Relaxed structures from a DFT study of Ge at the Σ5 (310)[001] symmetric tilt grain boundary in fcc Cu

They can include metastable forms and reference structures, such as a clean host or a free molecule. Learned potentials proposed many of the starting structures, and made any amorphous part.

A periodic cell (Cu159Ge), relaxed in r2SCAN with the first 24 atoms held:
160
Lattice="7.1513 5.6536 0 -7.1513 5.6536 0 0 0 23.2678" pbc="T T T"
Cu 0.894 0.896 0
Cu -4.469 4.713 0
Cu -0.894 4.713 0
Cu 2.682 4.714 0
Cu -2.682 6.549 0
Cu 0.894 6.549 0
Cu 4.47 6.549 0
Cu -0.894 10.367 0
Cu -2.681 3.13 1.147
Cu 0.894 3.131 1.147
Cu -2.682 8.784 1.147
Cu 0.894 8.784 1.147
Cu -0.894 1.404 1.563
Cu -4.469 7.059 1.563
Cu -0.894 7.058 1.563
Cu 2.682 7.058 1.563
Cu -0.894 1.404 21.704
Cu -4.469 7.059 21.704
Cu -0.894 7.058 21.704
Cu 2.682 7.058 21.704
Cu -2.681 3.13 22.12
Cu 0.894 3.131 22.12
Cu -2.682 8.784 22.12
Cu 0.894 8.784 22.12
Cu -6.256 5.356 2.095
Cu -2.681 5.357 2.099
Cu 0.893 5.356 2.095
Cu 4.47 5.356 2.095
Cu -4.468 3.694 2.704
Cu -0.895 3.694 2.703
Cu 2.682 3.697 2.701
Cu -0.891 9.35 2.7
Cu 0.894 1.954 3.286
Cu -2.681 7.61 3.285
Cu 0.894 7.607 3.286
Cu 4.469 7.605 3.288
Cu -4.469 5.931 3.824
Cu -0.893 5.931 3.823
Cu 2.681 5.932 3.823
Cu 6.26 5.931 3.824
Cu -2.681 4.235 4.386
Cu 0.892 4.239 4.381
Cu 4.471 4.243 4.381
Cu 0.897 9.892 4.383
Cu -0.891 2.539 4.968
Cu 2.683 2.544 4.964
Cu -0.891 8.198 4.962
Cu 2.683 8.191 4.969
Cu 0.897 0.838 5.531
Cu -2.68 6.487 5.518
Cu 0.893 6.494 5.531
Cu 4.472 6.493 5.532
Cu -4.467 4.8 6.086
Cu -0.892 4.802 6.086
Cu 2.682 4.811 6.084
Cu -0.89 10.462 6.086
Cu -2.681 8.771 6.639
Cu -2.678 3.102 6.658
Cu 0.897 3.107 6.653
Cu 0.893 8.761 6.652
Cu -0.888 1.408 7.236
Cu -4.48 7.058 7.222
Cu -0.88 7.061 7.221
Cu 2.682 7.064 7.237
Cu -6.253 5.37 7.798
Cu -2.678 5.355 7.798
Cu 0.893 5.373 7.799
Cu 4.472 5.389 7.798
Cu -4.467 3.692 8.342
Cu -0.891 3.69 8.342
Cu 2.672 3.719 8.339
Cu -0.881 9.371 8.34
Cu 0.886 1.957 8.927
Ge -2.682 7.61 8.935
Cu 0.905 7.616 8.924
Cu 4.471 7.608 8.932
Cu -4.481 5.936 9.542
Cu -0.875 5.938 9.543
Cu 2.674 5.958 9.538
Cu 6.267 5.956 9.534
Cu -2.68 4.227 10.083
Cu 0.894 4.248 10.069
Cu 4.471 4.295 10.095
Cu 0.897 9.906 10.072
Cu -0.889 2.522 10.497
Cu 2.681 2.527 10.502
Cu -0.89 8.184 10.502
Cu 2.677 8.179 10.496
Cu 0.916 0.957 11.639
Cu -4.468 4.757 11.646
Cu -0.888 4.754 11.645
Cu 2.665 4.771 11.643
Cu 0.878 6.611 11.634
Cu 4.467 6.598 11.64
Cu -0.874 10.431 11.644
Cu -2.679 6.581 11.809
Cu -0.885 2.519 12.792
Cu 2.673 2.541 12.8
Cu -0.877 8.197 12.8
Cu 2.683 8.176 12.792
Cu -2.677 4.247 13.208
Cu 0.894 4.253 13.218
Cu 4.472 4.258 13.193
Cu 0.902 9.91 13.217
Cu -4.468 5.959 13.745
Cu -0.89 5.959 13.743
Cu 2.682 5.952 13.746
Cu 6.263 5.951 13.749
Cu -2.678 7.624 14.349
Cu 4.474 7.614 14.347
Cu 0.895 1.961 14.357
Cu 0.901 7.616 14.356
Cu -4.464 3.702 14.934
Cu -0.894 3.701 14.934
Cu 2.685 3.704 14.941
Cu -0.893 9.358 14.941
Cu -6.252 5.379 15.474
Cu -2.678 5.38 15.471
Cu 0.894 5.379 15.473
Cu 4.473 5.376 15.467
Cu -0.893 1.415 16.036
Cu -4.466 7.07 16.037
Cu -0.892 7.07 16.036
Cu 2.687 7.068 16.035
Cu -2.679 3.115 16.614
Cu 0.895 3.115 16.616
Cu -2.679 8.768 16.617
Cu 0.898 8.769 16.616
Cu -4.468 4.814 17.181
Cu -0.893 4.814 17.181
Cu 2.684 4.814 17.182
Cu -0.892 10.469 17.182
Cu 0.896 0.847 17.734
Cu -2.68 6.5 17.735
Cu 0.896 6.5 17.733
Cu 4.472 6.499 17.733
Cu -0.894 2.546 18.301
Cu 2.682 2.546 18.302
Cu -0.892 8.2 18.302
Cu 2.684 8.2 18.3
Cu -2.682 4.245 18.881
Cu 0.894 4.245 18.881
Cu 4.471 4.245 18.881
Cu 0.895 9.899 18.881
Cu -4.469 5.935 19.443
Cu -0.894 5.935 19.443
Cu 2.683 5.936 19.443
Cu 6.259 5.935 19.444
Cu 0.894 1.958 19.98
Cu -2.681 7.612 19.979
Cu 0.896 7.611 19.979
Cu 4.471 7.611 19.979
Cu -4.47 3.698 20.566
Cu -0.894 3.698 20.565
Cu 2.682 3.699 20.566
Cu -0.894 9.352 20.566
Cu -6.256 5.358 21.17
Cu -2.68 5.359 21.169
Cu 0.895 5.358 21.17
Cu 4.471 5.358 21.17

A slab (Cu160Ge), relaxed in r2SCAN with the first 24 atoms held:
161
Lattice="7.1513 5.6536 0 -7.1513 5.6536 0 0 0 35.08" pbc="T T F"
Cu -0.896 1.426 16.55
Cu -4.472 7.081 16.55
Cu -0.896 7.08 16.55
Cu 2.679 7.08 16.55
Cu -2.684 3.153 16.962
Cu 0.891 3.153 16.962
Cu -2.684 8.807 16.962
Cu 0.891 8.807 16.962
Cu 0.891 0.918 18.105
Cu -4.472 4.739 18.09
Cu -0.896 4.739 18.09
Cu 2.679 4.74 18.09
Cu -2.684 6.572 18.105
Cu 0.891 6.572 18.105
Cu 4.467 6.572 18.105
Cu -0.896 10.393 18.09
Cu -2.684 3.146 19.253
Cu 0.891 3.147 19.253
Cu -2.684 8.8 19.253
Cu 0.891 8.8 19.253
Cu -0.896 1.416 19.671
Cu -4.472 7.071 19.671
Cu -0.896 7.07 19.671
Cu 2.679 7.07 19.671
Ge 0.902 3.133 5.913
Cu -0.842 4.824 6.463
Cu 2.642 4.823 6.463
Cu -4.447 4.864 6.488
Cu -0.907 10.516 6.486
Cu 0.899 0.871 6.896
Cu -2.634 6.489 6.987
Cu 4.431 6.49 6.987
Cu 0.899 6.553 6.996
Cu -0.936 2.524 7.443
Cu 2.736 2.522 7.442
Cu -0.898 8.213 7.478
Cu 2.696 8.215 7.478
Cu -2.668 4.227 8.015
Cu 4.467 4.226 8.015
Cu 0.897 9.888 7.997
Cu 0.899 4.279 8.136
Cu -4.468 5.968 8.622
Cu -0.893 5.981 8.637
Cu 2.688 5.981 8.638
Cu 6.263 5.968 8.62
Cu 0.897 2.009 9.176
Cu -2.681 7.668 9.188
Cu 0.898 7.679 9.191
Cu 4.475 7.67 9.188
Cu -4.465 3.701 9.748
Cu -0.893 9.355 9.748
Cu -0.903 3.698 9.752
Cu 2.695 3.698 9.75
Cu -6.255 5.386 10.299
Cu -2.683 5.389 10.315
Cu 0.897 5.404 10.343
Cu 4.475 5.389 10.316
Cu -0.888 1.429 10.873
Cu -4.471 7.084 10.873
Cu -0.892 7.087 10.892
Cu 2.685 7.088 10.889
Cu 0.894 3.128 11.445
Cu 0.896 8.785 11.449
Cu -2.681 3.126 11.453
Cu -2.679 8.781 11.454
Cu -4.47 4.825 12.016
Cu -0.896 4.822 12.017
Cu 2.685 4.823 12.017
Cu -0.891 10.478 12.014
Cu 0.893 0.859 12.573
Cu -2.685 6.516 12.579
Cu 0.894 6.521 12.592
Cu 4.473 6.515 12.578
Cu -0.893 2.559 13.142
Cu 2.679 2.559 13.142
Cu -0.895 8.217 13.145
Cu 2.682 8.216 13.148
Cu -2.683 4.259 13.717
Cu 0.894 4.26 13.714
Cu 4.468 4.259 13.717
Cu 0.892 9.913 13.719
Cu -4.472 5.953 14.283
Cu -0.898 5.952 14.28
Cu 2.683 5.953 14.283
Cu 6.256 5.953 14.283
Cu 0.893 1.977 14.821
Cu -2.684 7.63 14.827
Cu 0.891 7.632 14.828
Cu 4.468 7.63 14.826
Cu -4.471 3.718 15.404
Cu -0.896 3.716 15.403
Cu 2.679 3.717 15.405
Cu -0.898 9.372 15.404
Cu -6.259 5.38 16.004
Cu -2.683 5.379 16.006
Cu 0.892 5.38 16.003
Cu 4.468 5.378 16.006
Cu -6.26 5.372 20.2
Cu -2.685 5.373 20.2
Cu 0.891 5.374 20.202
Cu 4.467 5.373 20.199
Cu -4.472 3.712 20.801
Cu -0.896 3.714 20.802
Cu 2.679 3.714 20.801
Cu -0.896 9.366 20.8
Cu 0.893 1.97 21.392
Cu -2.684 7.623 21.392
Cu 0.892 7.623 21.393
Cu 4.468 7.623 21.392
Cu -4.47 5.944 21.932
Cu -0.895 5.945 21.932
Cu 2.682 5.945 21.933
Cu 6.257 5.944 21.932
Cu -2.682 4.255 22.488
Cu 0.894 4.255 22.489
Cu 4.47 4.255 22.488
Cu 0.894 9.909 22.488
Cu -0.893 2.56 23.067
Cu 2.682 2.56 23.067
Cu -0.894 8.213 23.066
Cu 2.682 8.214 23.066
Cu 0.894 0.86 23.637
Cu -2.682 6.513 23.636
Cu 0.893 6.513 23.637
Cu 4.47 6.513 23.636
Cu -4.47 4.822 24.196
Cu -0.895 4.822 24.195
Cu 2.681 4.822 24.195
Cu -0.894 10.475 24.196
Cu -2.682 3.127 24.763
Cu 0.893 3.127 24.763
Cu -2.682 8.78 24.763
Cu 0.893 8.78 24.762
Cu -0.894 1.441 25.333
Cu -4.469 7.095 25.333
Cu -0.894 7.095 25.332
Cu 2.682 7.095 25.332
Cu -6.257 5.412 25.892
Cu -2.681 5.412 25.891
Cu 0.894 5.412 25.892
Cu 4.47 5.412 25.892
Cu -4.468 3.712 26.443
Cu -0.892 3.712 26.442
Cu 2.683 3.712 26.442
Cu -0.892 9.366 26.443
Cu 0.897 1.957 27.067
Cu -2.679 7.612 27.067
Cu 0.896 7.612 27.067
Cu 4.472 7.611 27.067
Cu -4.467 5.944 27.607
Cu -0.892 5.945 27.606
Cu 2.683 5.945 27.607
Cu 6.259 5.944 27.606
Cu -2.679 4.256 28.079
Cu 0.896 4.256 28.08
Cu 4.471 4.256 28.08
Cu 0.897 9.91 28.079
Cu -0.892 2.603 28.581
Cu 2.684 2.603 28.582
Cu -0.892 8.258 28.582
Cu 2.684 8.258 28.581

A slab (Cu159Ge), relaxed in r2SCAN with the first 24 atoms held:
160
Lattice="7.1513 5.6536 0 -7.1513 5.6536 0 0 0 35.08" pbc="T T F"
Cu -0.896 1.426 16.55
Cu -4.472 7.081 16.55
Cu -0.896 7.08 16.55
Cu 2.679 7.08 16.55
Cu -2.684 3.153 16.962
Cu 0.891 3.153 16.962
Cu -2.684 8.807 16.962
Cu 0.891 8.807 16.962
Cu 0.891 0.918 18.105
Cu -4.472 4.739 18.09
Cu -0.896 4.739 18.09
Cu 2.679 4.74 18.09
Cu -2.684 6.572 18.105
Cu 0.891 6.572 18.105
Cu 4.467 6.572 18.105
Cu -0.896 10.393 18.09
Cu -2.684 3.146 19.253
Cu 0.891 3.147 19.253
Cu -2.684 8.8 19.253
Cu 0.891 8.8 19.253
Cu -0.896 1.416 19.671
Cu -4.472 7.071 19.671
Cu -0.896 7.07 19.671
Cu 2.679 7.07 19.671
Ge -2.674 8.79 5.914
Cu 2.734 4.828 6.463
Cu -4.482 4.866 6.485
Cu -0.871 4.867 6.488
Cu -0.933 10.48 6.462
Cu -2.676 6.528 6.896
Cu 0.857 0.84 6.986
Cu 0.942 6.492 6.986
Cu 4.475 6.556 6.995
Cu 2.64 2.528 7.443
Cu -0.838 8.18 7.442
Cu -0.879 2.564 7.477
Cu 2.678 8.216 7.477
Cu -2.678 4.238 7.996
Cu 0.908 4.231 8.015
Cu 0.893 9.884 8.014
Cu 4.475 4.283 8.136
Cu -4.464 5.971 8.619
Cu -0.892 5.972 8.621
Cu 2.683 5.985 8.636
Cu 6.265 5.984 8.637
Cu 0.9 2.019 9.187
Cu -2.678 7.666 9.176
Cu 0.896 7.672 9.188
Cu 4.474 7.682 9.19
Cu -4.468 3.705 9.748
Cu -0.889 3.704 9.748
Cu -0.879 9.355 9.75
Cu 2.673 3.702 9.751
Cu -6.252 5.392 10.315
Cu -2.679 5.39 10.298
Cu 0.894 5.392 10.314
Cu 4.473 5.407 10.343
Cu -0.89 1.437 10.888
Cu -4.463 7.086 10.871
Cu -0.894 7.087 10.873
Cu 2.685 7.091 10.891
Cu -2.68 3.134 11.449
Cu -2.68 8.786 11.445
Cu 0.895 3.129 11.452
Cu 0.897 8.784 11.454
Cu -4.466 4.827 12.014
Cu -0.894 4.827 12.015
Cu 2.681 4.825 12.017
Cu -0.889 10.479 12.016
Cu 0.899 0.864 12.576
Cu -2.682 6.515 12.572
Cu 0.891 6.519 12.578
Cu 4.47 6.523 12.592
Cu -0.893 2.564 13.146
Cu 2.683 2.561 13.141
Cu -0.896 8.215 13.142
Cu 2.682 8.219 13.145
Cu -2.683 4.261 13.718
Cu 0.893 4.261 13.717
Cu 4.47 4.262 13.714
Cu 0.893 9.914 13.717
Cu -4.471 5.955 14.283
Cu -0.896 5.954 14.282
Cu 2.678 5.954 14.281
Cu 6.26 5.954 14.282
Cu 0.893 1.978 14.825
Cu -2.683 7.632 14.82
Cu 0.892 7.632 14.826
Cu 4.467 7.633 14.829
Cu -4.473 3.719 15.404
Cu -0.895 3.718 15.403
Cu 2.68 3.716 15.402
Cu -0.896 9.371 15.405
Cu -6.258 5.379 16.006
Cu -2.682 5.38 16.004
Cu 0.892 5.379 16.005
Cu 4.468 5.38 16.003
Cu -6.26 5.373 20.199
Cu -2.686 5.373 20.199
Cu 0.894 5.374 20.199
Cu 4.467 5.374 20.201
Cu -4.472 3.713 20.8
Cu -0.896 3.714 20.8
Cu 2.681 3.714 20.803
Cu -0.896 9.365 20.806
Cu 0.893 1.971 21.393
Cu -2.682 7.625 21.392
Cu 0.893 7.624 21.391
Cu 4.469 7.624 21.393
Cu -4.47 5.946 21.932
Cu -0.894 5.946 21.928
Cu 2.682 5.947 21.934
Cu 6.258 5.946 21.933
Cu -2.683 4.259 22.486
Cu 0.896 4.259 22.486
Cu 4.472 4.257 22.491
Cu 0.894 9.91 22.49
Cu -0.893 2.567 23.062
Cu 2.684 2.562 23.067
Cu -0.893 8.212 23.071
Cu 2.681 8.216 23.067
Cu 0.894 0.861 23.636
Cu -2.679 6.517 23.636
Cu 0.892 6.517 23.634
Cu 4.471 6.515 23.638
Cu -4.471 4.826 24.199
Cu -0.894 4.829 24.192
Cu 2.684 4.826 24.198
Cu -0.894 10.472 24.2
Cu -2.683 3.135 24.758
Cu 0.896 3.135 24.759
Cu -2.675 8.783 24.767
Cu 0.888 8.784 24.767
Cu -0.892 1.446 25.318
Cu -4.47 7.099 25.33
Cu -0.893 7.108 25.347
Cu 2.683 7.1 25.33
Cu -6.264 5.409 25.889
Cu -2.682 5.423 25.89
Cu 0.897 5.423 25.89
Cu 4.479 5.409 25.89
Cu -4.467 3.716 26.44
Cu -0.891 3.705 26.431
Cu 2.684 3.716 26.44
Cu -0.891 9.333 26.508
Cu 0.891 1.957 27.055
Cu -2.648 7.636 27.075
Cu 0.866 7.637 27.074
Cu 4.478 7.612 27.054
Cu -0.891 5.933 27.557
Cu 6.259 5.942 27.588
Cu -4.445 5.963 27.6
Cu 2.662 5.964 27.599
Cu -2.67 4.26 28.072
Cu 0.889 4.259 28.072
Cu 4.453 4.279 28.056
Cu 0.916 9.933 28.056
Cu -0.891 2.599 28.575
Cu 2.668 2.609 28.563
Cu 2.701 8.264 28.563

A slab (Cu159Ge), relaxed in r2SCAN with the first 24 atoms held:
160
Lattice="7.1513 5.6536 0 -7.1513 5.6536 0 0 0 35.08" pbc="T T F"
Cu -0.896 1.426 16.55
Cu -4.472 7.081 16.55
Cu -0.896 7.08 16.55
Cu 2.679 7.08 16.55
Cu -2.684 3.153 16.962
Cu 0.891 3.153 16.962
Cu -2.684 8.807 16.962
Cu 0.891 8.807 16.962
Cu 0.891 0.918 18.105
Cu -4.472 4.739 18.09
Cu -0.896 4.739 18.09
Cu 2.679 4.74 18.09
Cu -2.684 6.572 18.105
Cu 0.891 6.572 18.105
Cu 4.467 6.572 18.105
Cu -0.896 10.393 18.09
Cu -2.684 3.146 19.253
Cu 0.891 3.147 19.253
Cu -2.684 8.8 19.253
Cu 0.891 8.8 19.253
Cu -0.896 1.416 19.671
Cu -4.472 7.071 19.671
Cu -0.896 7.07 19.671
Cu 2.679 7.07 19.671
Cu -4.465 4.875 6.496
Cu -0.89 4.874 6.496
Cu 2.687 4.875 6.496
Cu -0.889 10.529 6.496
Cu 0.899 0.875 7
Cu -2.677 6.527 7
Cu 0.899 6.527 7
Cu 4.474 6.528 7
Cu -0.889 2.561 7.477
Cu 2.687 2.561 7.476
Cu -0.889 8.215 7.476
Cu 2.686 8.215 7.476
Cu -2.677 4.227 8.011
Cu 0.899 4.227 8.011
Cu 4.474 4.228 8.011
Cu 0.899 9.881 8.011
Cu -4.465 5.982 8.636
Cu -0.89 5.982 8.635
Cu 2.686 5.982 8.635
Cu 6.262 5.982 8.635
Cu 0.898 2.029 9.193
Cu -2.678 7.682 9.193
Cu 0.897 7.682 9.193
Cu 4.473 7.682 9.193
Cu -4.467 3.71 9.749
Cu 2.685 3.711 9.749
Cu -0.891 9.364 9.749
Cu -0.891 3.711 9.751
Cu -6.255 5.393 10.311
Cu -2.679 5.393 10.312
Cu 0.896 5.393 10.312
Cu 4.472 5.393 10.311
Cu -0.891 1.437 10.882
Cu -4.466 7.091 10.884
Cu -0.891 7.09 10.884
Cu 2.684 7.091 10.884
Cu -2.681 3.133 11.454
Cu 0.897 3.133 11.454
Cu -2.68 8.787 11.454
Cu 0.895 8.787 11.454
Cu -4.468 4.828 12.017
Cu -0.892 4.827 12.018
Cu 2.684 4.828 12.017
Cu -0.892 10.482 12.016
Cu 0.896 0.863 12.577
Cu -2.681 6.517 12.578
Cu 0.895 6.517 12.578
Cu 4.471 6.516 12.577
Cu -0.893 2.562 13.143
Cu 2.683 2.563 13.145
Cu -0.893 8.218 13.146
Cu 2.682 8.216 13.144
Cu -2.683 4.262 13.719
Cu 0.894 4.262 13.718
Cu 4.469 4.262 13.72
Cu 0.893 9.916 13.719
Cu -4.471 5.955 14.285
Cu -0.895 5.955 14.285
Cu 2.681 5.955 14.285
Cu 6.256 5.955 14.283
Cu 0.892 1.978 14.823
Cu -2.684 7.631 14.824
Cu 0.893 7.631 14.824
Cu 4.468 7.631 14.823
Cu -4.472 3.717 15.403
Cu -0.896 3.717 15.401
Cu 2.679 3.717 15.404
Cu -0.896 9.372 15.406
Cu -6.259 5.38 16.006
Cu -2.683 5.379 16.006
Cu 0.892 5.379 16.007
Cu 4.468 5.379 16.007
Cu -6.257 5.372 20.202
Cu -2.686 5.373 20.2
Cu 0.892 5.373 20.201
Cu 4.464 5.372 20.204
Cu -4.471 3.711 20.804
Cu -0.897 3.713 20.8
Cu 2.679 3.71 20.805
Cu -0.896 9.363 20.81
Cu 0.892 1.971 21.393
Cu -2.682 7.622 21.393
Cu 0.89 7.622 21.393
Cu 4.468 7.625 21.395
Cu -4.469 5.947 21.934
Cu -0.896 5.945 21.931
Cu 2.679 5.947 21.934
Cu 6.257 5.95 21.923
Cu -2.681 4.257 22.488
Cu 0.892 4.257 22.486
Cu 4.468 4.254 22.487
Cu 0.896 9.906 22.487
Cu -0.894 2.563 23.069
Cu 2.681 2.558 23.068
Cu -0.895 8.211 23.079
Cu 2.682 8.212 23.067
Cu 0.893 0.858 23.638
Cu -2.678 6.513 23.643
Cu 0.89 6.514 23.642
Cu 4.47 6.512 23.636
Cu -4.468 4.82 24.193
Cu -0.894 4.825 24.2
Cu 2.679 4.82 24.193
Cu -0.893 10.482 24.174
Cu -2.682 3.126 24.763
Cu 0.895 3.126 24.764
Cu -2.687 8.777 24.763
Cu 0.899 8.777 24.764
Cu -0.892 1.44 25.332
Cu -4.471 7.09 25.334
Cu 2.685 7.09 25.334
Cu -0.894 7.091 25.354
Cu -6.258 5.405 25.892
Cu -2.686 5.405 25.895
Cu 0.899 5.405 25.895
Cu 4.472 5.404 25.892
Cu -4.475 3.708 26.446
Cu -0.894 3.724 26.444
Cu 2.691 3.709 26.445
Cu -0.892 9.375 26.403
Cu 0.894 1.957 27.062
Cu -2.692 7.601 27.073
Cu 0.909 7.6 27.072
Cu 4.475 7.61 27.061
Cu -4.488 5.934 27.604
Cu 2.704 5.933 27.603
Cu -0.892 5.952 27.647
Cu 6.259 5.954 27.599
Cu 4.491 4.243 28.101
Cu -2.683 4.258 28.077
Cu 0.899 4.259 28.077
Cu 0.877 9.896 28.101
Cu -0.892 2.61 28.579
Cu 2.659 2.604 28.584
Cu 2.708 8.255 28.583
Ge -0.891 8.243 28.658
